Relaxed structures: amorphous Ti62Si38

A learned potential made each cell by melting and quenching, and DFT then relaxed it at 0 K.

A cell of the glass, with its volume free (38 Si and 62 Ti atoms), relaxed in r2SCAN:
100
Lattice="11.5796 0 0 0 11.5796 0 0 0 11.5796" pbc="T T T"
Ti 5.397 0.719 0.11
Ti 2.171 0.862 0.4
Ti 0.306 5.51 0.49
Si 6.955 7.275 0.845
Ti 3.06 3.564 0.924
Si 4.471 8.293 0.887
Ti 10.271 10.079 1.03
Si 9.567 4.55 1.271
Ti 1.948 9.751 1.307
Ti 11.461 2.762 1.383
Si 0.34 7.881 1.42
Si 9.643 0.929 1.528
Si 7.306 0.884 1.59
Ti 6.919 9.845 1.621
Ti 2.713 6.617 1.737
Si 4.223 10.676 1.688
Ti 9.493 7.295 1.757
Si 0.501 0.204 2.147
Ti 5.735 3.045 2.173
Si 3.716 1.453 2.414
Ti 7.539 5.317 2.446
Ti 5.049 6.016 2.64
Si 1.338 4.643 2.75
Ti 8.501 2.741 2.994
Si 7.128 7.753 3.231
Ti 5.68 0.111 3.442
Si 9.019 9.3 3.367
Si 3.523 3.972 3.523
Si 2.194 8.493 3.516
Ti 10.521 4.473 3.622
Ti 4.664 8.803 3.559
Ti 11.525 9.535 3.551
Ti 1.508 2.236 3.657
Ti 8.38 0.099 3.838
Ti 0.324 6.798 3.771
Ti 2.516 11.126 3.865
Ti 10.869 0.611 4.372
Ti 5.844 4.243 4.445
Ti 3.245 6.432 4.561
Si 6.768 1.973 4.809
Si 8.283 4.702 4.846
Ti 9.2 7.099 4.813
Ti 4.145 1.757 4.978
Ti 7.009 9.711 4.999
Ti 6.088 6.757 5.367
Si 11.235 2.788 5.515
Si 4.494 10.55 5.473
Ti 1.27 4.765 5.577
Ti 10.028 9.466 5.927
Si 0.809 10.709 5.952
Ti 3.731 4.261 6.122
Ti 2.422 8.593 6.05
Ti 8.796 2.528 6.289
Si 0.051 7.261 6.307
Si 8.676 11.544 6.341
Ti 1.71 1.607 6.439
Ti 10.409 5.016 6.537
Ti 6.177 0.423 6.729
Si 7.714 8.2 6.815
Si 8.061 5.858 6.881
Ti 6.27 3.894 7.036
Si 4.224 6.513 7.202
Si 4.309 2.202 7.507
Ti 5.237 9.052 7.498
Ti 2.963 11.106 7.56
Ti 10.854 0.106 7.804
Si 2.074 3.65 7.981
Ti 0.291 9.03 8.119
Ti 11.21 2.899 8.157
Ti 9.662 7.38 8.225
Ti 1.649 6.254 8.333
Ti 7.95 10.164 8.333
Ti 8.742 4.194 8.645
Si 2.735 8.841 8.632
Ti 6.528 6.677 8.652
Si 1.257 1.07 9.07
Si 9.032 1.652 9.073
Ti 6.488 2.006 9.126
Ti 4.208 4.449 9.089
Si 5.667 11.133 9.232
Si 10.94 5.422 9.364
Si 4.217 7.187 9.526
Ti 3.613 1.472 9.8
Si 10.203 10.075 9.839
Si 6.679 4.484 9.885
Ti 1.153 10.368 10.221
Ti 1.327 3.318 10.42
Ti 6.129 8.836 10.469
Si 10.354 3.548 10.699
Ti 10.923 7.753 10.659
Ti 3.782 10.219 10.706
Ti 10.91 0.942 10.837
Ti 8.086 11.411 10.828
Si 2.63 5.491 10.855
Ti 8.643 5.952 10.871
Ti 2.104 7.915 10.946
Si 8.572 8.736 11.127
Si 5.262 3.148 11.174
Ti 8.027 2.79 11.544
Ti 5.153 5.783 11.499

A cell of the glass, with its volume free (38 Si and 62 Ti atoms), relaxed in r2SCAN:
100
Lattice="11.5789 0 0 0 11.5789 0 0 0 11.5789" pbc="T T T"
Ti 4.269 10.923 0.057
Si 4.159 8.106 0.191
Ti 7.391 4.544 0.346
Ti 1.929 9.353 0.345
Ti 2.133 6.532 0.502
Si 6.085 6.745 0.622
Ti 1.246 3.407 0.72
Ti 11.111 7.789 0.698
Si 7.838 10.491 0.722
Ti 4.251 4.865 1.028
Ti 10.441 10.563 0.993
Ti 9.984 3.764 1.102
Ti 1.773 0.464 1.356
Ti 5.737 2.374 1.37
Ti 8.223 7.917 1.42
Ti 8.573 1.229 1.548
Si 11.146 1.672 1.848
Si 0.228 5.462 1.86
Si 3.232 2.665 1.975
Ti 5.901 8.963 2.019
Si 6.177 0.075 2.087
Si 3.411 10.185 2.433
Ti 3.585 7.436 2.685
Ti 1.035 9.219 2.673
Si 7.82 3.602 2.801
Ti 9.398 5.889 2.869
Si 10.176 8.764 2.996
Ti 6.382 6.11 3.101
Ti 2.466 4.911 3.272
Ti 8.203 10.556 3.318
Ti 5.223 3.607 3.545
Ti 10.738 11.457 3.486
Ti 4.069 0.974 3.659
Ti 1.223 2.391 3.846
Si 1.662 11.383 3.823
Ti 0.415 7.052 3.911
Ti 9.765 2.421 4.153
Si 11.374 4.551 4.238
Ti 7.975 8.04 4.176
Ti 5.519 10.183 4.166
Ti 7.061 1.349 4.27
Si 5.099 7.767 4.864
Ti 2.88 9.346 4.851
Si 2.647 6.858 5.042
Si 3.296 3.156 5.3
Ti 7.604 4.576 5.293
Ti 4.696 5.296 5.361
Ti 0.129 9.812 5.421
Si 0.043 0.969 5.597
Ti 10.224 6.283 5.793
Si 5.176 0.408 5.906
Si 7.388 10.184 5.893
Ti 2.675 0.39 5.953
Ti 1.534 4.977 6.259
Ti 9.437 0.089 6.429
Si 8.216 2.335 6.378
Ti 5.641 2.804 6.396
Si 9.442 8.625 6.406
Ti 7.183 7.405 6.626
Ti 10.609 3.34 6.663
Si 1.631 2.473 6.89
Ti 4.951 9.706 6.884
Ti 3.836 7.121 7.257
Ti 0.759 7.814 7.256
Si 2.309 9.875 7.286
Si 5.915 5.352 7.616
Si 8.697 5.432 7.634
Ti 6.949 0.516 7.75
Si 10.587 9.943 7.898
Si 11.311 5.443 8.02
Ti 3.723 3.963 8.078
Ti 0.489 0.48 8.159
Ti 3.546 0.47 8.352
Ti 7.901 9.502 8.408
Si 9.843 1.896 8.649
Ti 7.34 3.449 8.729
Si 5.724 8.061 8.66
Si 2.169 5.993 8.798
Si 5.257 2.092 8.865
Ti 10.031 7.428 8.884
Ti 0.838 3.355 9.058
Si 5.46 10.55 9.252
Ti 3.267 8.866 9.469
Ti 9.687 4.326 9.733
Ti 7.567 6.623 9.725
Ti 4.789 6.106 10.012
Si 0.905 7.781 10.067
Ti 8.964 11.471 10.084
Ti 11.4 10.025 10.197
Si 1.957 11.461 10.342
Si 2.732 4.463 10.543
Si 5.42 3.571 10.647
Ti 0.173 5.422 10.69
Ti 6.411 0.865 10.84
Si 8.556 2.358 10.838
Si 9.074 8.921 10.771
Ti 11.246 1.415 10.883
Ti 3.351 1.987 10.898
Ti 6.389 8.976 10.917
Si 9.39 6.074 11.553

A cell of the glass, with its volume free (38 Si and 62 Ti atoms), relaxed in r2SCAN:
100
Lattice="11.592 0 0 0 11.592 0 0 0 11.592" pbc="T T T"
Si 2.864 11.416 0.096
Si 10.443 11.362 0.127
Si 2.765 6.209 0.2
Si 5.472 11.463 0.213
Si 10.732 4.882 0.278
Si 7.138 6.41 0.296
Ti 2.289 8.731 0.33
Ti 8.098 0.812 0.425
Ti 9.528 7.189 0.44
Ti 1.576 4.07 0.747
Si 1.401 1.504 0.904
Ti 8.386 4.01 0.868
Ti 6.929 9.353 1.023
Ti 3.978 2.019 1.077
Ti 5.217 4.952 1.348
Ti 0.552 6.927 1.633
Si 6.452 2.456 1.702
Ti 4.275 9.694 1.792
Ti 0.662 10.675 1.799
Ti 10.473 1.508 2.047
Ti 9.72 9.572 1.95
Si 5.438 7.506 2.346
Ti 3.048 6.61 2.655
Ti 5.834 0.177 2.761
Si 3.302 3.991 2.783
Ti 2.973 0.073 2.927
Ti 10.131 4.712 2.914
Ti 7.756 6.677 2.87
Si 8.313 11.3 2.894
Si 10.121 7.326 3.015
Si 2.058 8.883 3.029
Si 7.122 4.273 3.069
Si 1.099 4.841 3.294
Ti 1.345 2.283 3.396
Ti 8.183 2.068 3.607
Ti 6.668 9.33 3.739
Ti 4.935 2.497 3.927
Si 11.356 9.296 3.917
Ti 5.102 5.558 4.124
Ti 10.578 0.113 4.327
Si 10.515 2.662 4.518
Ti 0.737 6.976 4.529
Ti 4.246 8.695 4.554
Ti 8.879 8.813 4.86
Si 9.511 6.289 5.079
Si 2.8 1.236 5.172
Si 6.773 7.182 5.23
Ti 1.627 10.434 5.24
Ti 2.732 4.211 5.288
Ti 4.858 11.313 5.386
Ti 8.035 11.255 5.432
Ti 7.654 4.532 5.465
Si 3.107 6.717 5.471
Si 6.692 1.956 5.792
Ti 11.386 4.621 5.939
Si 5.248 3.899 6.069
Ti 0.747 2.034 6.378
Ti 10.809 8.165 6.376
Ti 9.348 1.974 6.791
Ti 6.217 9.138 6.777
Ti 5.095 6.25 6.971
Ti 10.643 11.109 6.976
Ti 4.19 1.914 7.125
Ti 3.342 8.807 7.143
Ti 1.346 6.659 7.439
Ti 8.187 6.823 7.389
Ti 7.026 0.182 7.509
Si 9.209 4.418 7.569
Si 8.591 9.523 7.59
Si 0.914 9.589 7.633
Si 1.991 4.023 7.706
Ti 2.299 0.136 7.775
Si 4.704 10.985 7.914
Ti 6.892 3.404 8.092
Si 10.586 6.255 8.237
Si 11.533 1.294 8.658
Si 4.439 3.858 8.674
Si 5.126 7.917 8.858
Ti 11.393 3.931 9.036
Ti 10.507 8.647 9.153
Ti 3.125 6.126 9.299
Ti 9.367 0.005 9.361
Si 1.842 8.412 9.391
Si 7.174 1.282 9.644
Ti 6.664 10.414 9.75
Ti 4.663 1.234 9.766
Ti 2.1 2.313 9.789
Ti 7.531 7.924 9.768
Ti 5.808 5.627 9.852
Si 8.837 2.865 9.952
Ti 8.813 5.451 9.957
Ti 3.959 9.836 10.049
Ti 0.802 10.865 10.076
Ti 0.429 6.513 10.449
Ti 6.381 3.285 10.877
Si 3.861 3.927 10.959
Ti 10.941 2.219 11.097
Si 8.901 9.644 11.092
Ti 4.857 7.655 11.428
Si 11.38 8.894 11.588

A cell of the glass, with its volume free (38 Si and 62 Ti atoms), relaxed in r2SCAN:
100
Lattice="11.58 0 0 0 11.58 0 0 0 11.58" pbc="T T T"
Si 4.069 9.062 0.011
Ti 7.876 4.234 0.164
Ti 3.408 2.129 0.293
Ti 5.575 11.308 0.324
Si 6.307 6.139 0.404
Ti 8.46 1.435 0.459
Ti 10.794 6.592 0.536
Ti 2.206 7.12 0.515
Ti 10.428 10.784 0.77
Ti 6.549 8.602 1.097
Si 9.135 8.544 1.178
Si 3.022 4.612 1.275
Si 1.182 2.878 1.417
Ti 10.239 3.838 1.4
Si 7.788 10.882 1.66
Si 10.843 1.418 1.854
Ti 5.427 4.263 1.888
Ti 4.537 7.01 1.972
Si 3.954 0.328 2.08
Ti 8.157 6.259 2.206
Ti 3.208 9.494 2.274
Ti 1.49 0.365 2.43
Ti 0.69 5.307 2.408
Ti 0.056 8.852 2.499
Ti 6.109 1.655 2.596
Si 7.856 3.626 2.845
Ti 5.777 10.102 3.047
Si 2.08 7.45 3.118
Ti 3.244 2.621 3.194
Ti 8.873 1.153 3.355
Ti 8.662 9.152 3.613
Ti 3.283 5.319 3.71
Si 10.327 6.783 3.699
Si 6.301 7.673 3.687
Ti 0.454 2.741 3.879
Si 1.777 10.034 4.237
Ti 11.199 11.411 4.346
Ti 9.736 4.329 4.505
Ti 4.072 11.285 4.596
Si 6.73 0.173 4.662
Ti 5.71 4.508 4.712
Ti 3.766 8.334 4.928
Si 1.903 1.013 5.041
Si 5.073 2.016 5.046
Ti 1 6.097 5.033
Ti 8.042 6.409 4.998
Ti 11.328 8.761 5.264
Si 10.171 1.879 5.548
Ti 7.661 2.454 5.599
Ti 8.874 11.057 5.689
Ti 6.521 9.252 5.772
Ti 2.794 3.537 5.954
Si 0.158 3.986 6.075
Si 3.406 6.005 6.143
Si 5.812 6.725 6.159
Si 8.97 8.505 6.219
Ti 10.235 6.125 6.668
Si 1.677 7.8 6.929
Si 4.393 10.233 6.881
Ti 1.843 10.389 6.865
Ti 7.537 4.83 7.035
Si 10.986 10.902 6.975
Ti 3.521 1.105 7.101
Si 5.568 2.942 7.135
Ti 6.233 0.42 7.202
Ti 0.733 1.706 7.257
Ti 9.804 3.382 7.605
Si 8.667 1.098 7.671
Ti 4.199 7.876 7.71
Ti 1.399 5.325 7.905
Ti 10.986 8.448 7.889
Ti 7.546 7.344 7.99
Ti 4.763 5.106 8.116
Ti 8.747 10.178 8.279
Si 6.258 9.451 8.381
Si 2.722 3.296 8.852
Ti 7.363 2.897 9.102
Si 0.157 3.388 9.203
Si 2.221 0.561 9.266
Ti 4.693 1.803 9.427
Ti 9.679 5.311 9.407
Ti 2.321 8.878 9.465
Ti 0.123 10.603 9.495
Ti 4.376 10.672 9.483
Si 6.907 5.41 9.577
Si 6.865 0.412 9.741
Si 2.995 6.342 9.709
Ti 0.348 7.023 9.821
Si 9.566 0.393 10.009
Ti 5.326 7.559 10.1
Si 10.093 8.841 10.324
Si 9.721 2.987 10.454
Ti 4.612 4.516 10.79
Ti 8.336 7.149 10.788
Ti 7.784 9.91 10.751
Ti 0.22 1.488 10.986
Ti 1.198 4.626 11.066
Si 6.02 2.39 11.556
Si 0.626 9.035 11.554
Ti 2.385 11.005 11.568

A cell of the glass, with its volume free (38 Si and 62 Ti atoms), relaxed in r2SCAN:
100
Lattice="11.5987 0 0 0 11.5987 0 0 0 11.5987" pbc="T T T"
Si 7.602 10.67 0.028
Ti 2.811 10.323 0.218
Ti 1.84 5.988 0.276
Ti 0.114 9.647 0.329
Si 4.459 5.231 0.492
Ti 9.056 8.441 0.458
Ti 5.229 2.841 0.555
Si 4.188 0.618 0.735
Ti 9.73 0.091 0.878
Ti 2.341 2.415 1.075
Ti 8.003 3.401 1.161
Si 8.605 6.091 1.449
Ti 4.234 7.502 1.442
Ti 5.429 10.031 1.564
Ti 6.625 0.831 1.845
Si 0.589 4.619 1.815
Ti 11.109 7.097 1.778
Si 1.83 8.47 1.757
Ti 11.148 2.325 1.902
Si 6.921 7.913 1.914
Ti 1.374 11.27 2.231
Si 10.28 9.512 2.505
Ti 6.347 5.375 2.599
Ti 7.935 10.295 2.774
Si 8.841 1.479 2.863
Ti 3.382 4.178 2.921
Si 5.642 2.916 3.131
Ti 9.675 4.61 3.07
Ti 3.935 0.895 3.221
Ti 1.839 6.521 3.354
Si 1.609 1.857 3.62
Ti 8.894 7.483 3.646
Ti 10.866 0.074 3.834
Si 4.332 6.516 3.772
Ti 3.326 9.101 3.783
Si 5.861 10.865 4.097
Si 11.113 6.397 4.247
Ti 6.14 8.247 4.334
Ti 0.331 8.899 4.347
Ti 0.622 4.07 4.363
Si 10.127 2.558 4.496
Ti 7.669 3.078 4.672
Si 7.733 5.542 4.835
Si 1.798 11.367 4.806
Ti 9.114 9.617 5.038
Ti 5.312 4.591 5.172
Si 2.808 5.046 5.286
Ti 8.5 0.483 5.471
Ti 5.577 1.486 5.454
Ti 4.003 10.689 5.806
Ti 10.012 4.881 6.041
Ti 2.841 2.367 6.063
Ti 0.07 1.771 6.218
Ti 3.929 7.313 6.163
Ti 0.985 6.599 6.265
Si 10.177 7.555 6.26
Si 2.087 9.106 6.349
Si 10.933 10.882 6.393
Ti 7.642 7.302 6.641
Si 9.221 2.5 6.833
Ti 6.482 10.483 6.886
Si 0.784 4.128 6.95
Si 5.098 3.187 7.369
Ti 7.623 4.451 7.366
Si 5.427 5.721 7.449
Ti 1.758 11.582 7.462
Ti 8.997 9.541 7.648
Si 4.462 0.483 7.834
Ti 7.088 1.596 7.82
Si 5.557 8.291 7.781
Ti 3.112 4.802 7.89
Ti 0.171 8.827 8.088
Si 2.347 7.37 8.196
Si 1.082 2.315 8.495
Ti 3.54 9.655 8.611
Ti 10.268 0.791 8.674
Ti 9.521 6.683 8.737
Ti 10.295 3.64 8.772
Si 7.001 6.436 9.012
Si 7.846 11.221 9.109
Ti 0.715 5.684 9.179
Si 5.333 1.954 9.675
Ti 5.634 4.306 9.663
Ti 4.289 6.683 9.697
Ti 7.043 8.843 9.727
Si 1.3 10.557 9.748
Ti 2.934 1.335 10.005
Ti 9.934 9.959 9.992
Si 8.174 4.525 10.059
Ti 5.476 11.237 10.286
Si 3.152 4.092 10.474
Ti 7.665 1.747 10.583
Si 11.105 7.478 10.639
Ti 2.066 8.173 10.594
Ti 0.768 3.44 10.818
Si 4.693 8.855 10.9
Si 10.028 2.416 11.141
Ti 0.521 0.777 11.328
Ti 10.312 5.108 11.443
Ti 6.705 6.357 11.462

A cell of the glass, with its volume free (38 Si and 62 Ti atoms), relaxed in r2SCAN:
100
Lattice="11.5862 0 0 0 11.5862 0 0 0 11.5862" pbc="T T T"
Ti 10.419 4.423 0.114
Ti 1.211 5.977 0.163
Ti 0.067 10.411 0.259
Ti 11.004 1.759 0.386
Si 5.409 6.301 0.556
Ti 3.464 4.446 0.807
Ti 3.021 8.075 0.874
Si 9.271 11.534 0.87
Si 7.764 7.564 0.951
Ti 4.981 1.211 1.142
Si 0.104 8.032 1.142
Ti 2.243 1.359 1.189
Ti 8.139 2.663 1.157
Si 8.551 5.368 1.59
Si 2.212 10.398 1.748
Ti 5.777 8.718 1.89
Ti 6.025 4.333 2.059
Ti 6.984 11.261 2.116
Ti 9.585 9.291 2.21
Ti 1.236 3.947 2.268
Si 10.497 2.955 2.598
Si 1.837 6.509 2.575
Ti 10.763 6.145 2.659
Ti 0.337 0.533 2.812
Si 3.81 2.791 2.766
Si 4.869 6.547 2.813
Si 6.642 2.203 3.24
Ti 8.922 0.987 3.343
Ti 0.8 9.11 3.394
Ti 3.525 0.056 3.535
Ti 7.965 6.929 3.65
Ti 3.303 8.341 3.659
Ti 8.554 4.103 3.808
Ti 3.443 4.97 4.113
Si 5.281 9.826 4.089
Si 1.928 2.07 4.246
Ti 7.898 9.889 4.336
Si 10.479 10.782 4.37
Ti 0.247 3.979 4.667
Si 6.147 4.917 4.652
Ti 10.259 8.303 4.696
Ti 6.061 0.415 4.816
Ti 0.989 6.644 5.022
Si 10.129 5.834 5.13
Ti 5.756 7.524 5.139
Ti 4.564 2.734 5.294
Ti 10.716 1.628 5.506
Ti 1.234 11.303 5.614
Si 8.386 0.37 5.862
Ti 7.283 2.737 5.884
Si 3.454 6.94 5.876
Si 3.732 0.464 6.048
Si 8.226 8.243 6.152
Si 0.753 8.856 6.249
Si 9.527 3.737 6.303
Ti 3.46 9.486 6.307
Si 2.321 4.919 6.406
Ti 7.844 5.744 6.373
Si 6.291 9.788 6.52
Ti 1.9 2.451 6.91
Ti 4.871 4.96 6.915
Ti 10.07 10.29 6.99
Ti 0.021 4.759 7.195
Ti 6.119 0.825 7.5
Ti 10.555 7.441 7.571
Si 0.101 0.692 7.745
Ti 5.063 7.6 7.848
Ti 9.044 1.644 7.944
Ti 1.916 7.076 7.893
Si 4.244 2.812 8.155
Ti 2.985 0.33 8.402
Ti 0.925 10.01 8.582
Si 8.103 10.84 8.615
Ti 9.166 4.907 8.733
Si 6.72 5.864 8.651
Ti 7.931 8.137 8.652
Ti 6.79 3.227 8.79
Si 3.284 9.108 9.02
Ti 5.685 10.136 8.986
Ti 2.26 4.549 9.091
Ti 11.548 2.847 9.215
Si 11.458 5.786 9.479
Si 10.262 9.189 9.55
Ti 10.184 0.2 9.862
Si 5.079 0.827 9.891
Ti 4.8 4.892 9.9
Si 1.127 0.576 10.241
Si 9.119 2.818 10.219
Si 3.305 6.836 10.198
Ti 1.033 8.063 10.264
Ti 3.166 2.306 10.448
Ti 5.693 8.043 10.528
Ti 7.478 0.823 10.555
Ti 7.499 5.068 10.954
Ti 3.198 10.797 10.978
Ti 9.822 7.087 11.124
Ti 8.135 9.69 11.062
Si 5.844 3.009 11.283
Si 1.221 3.483 11.376
Si 5.754 10.549 11.534
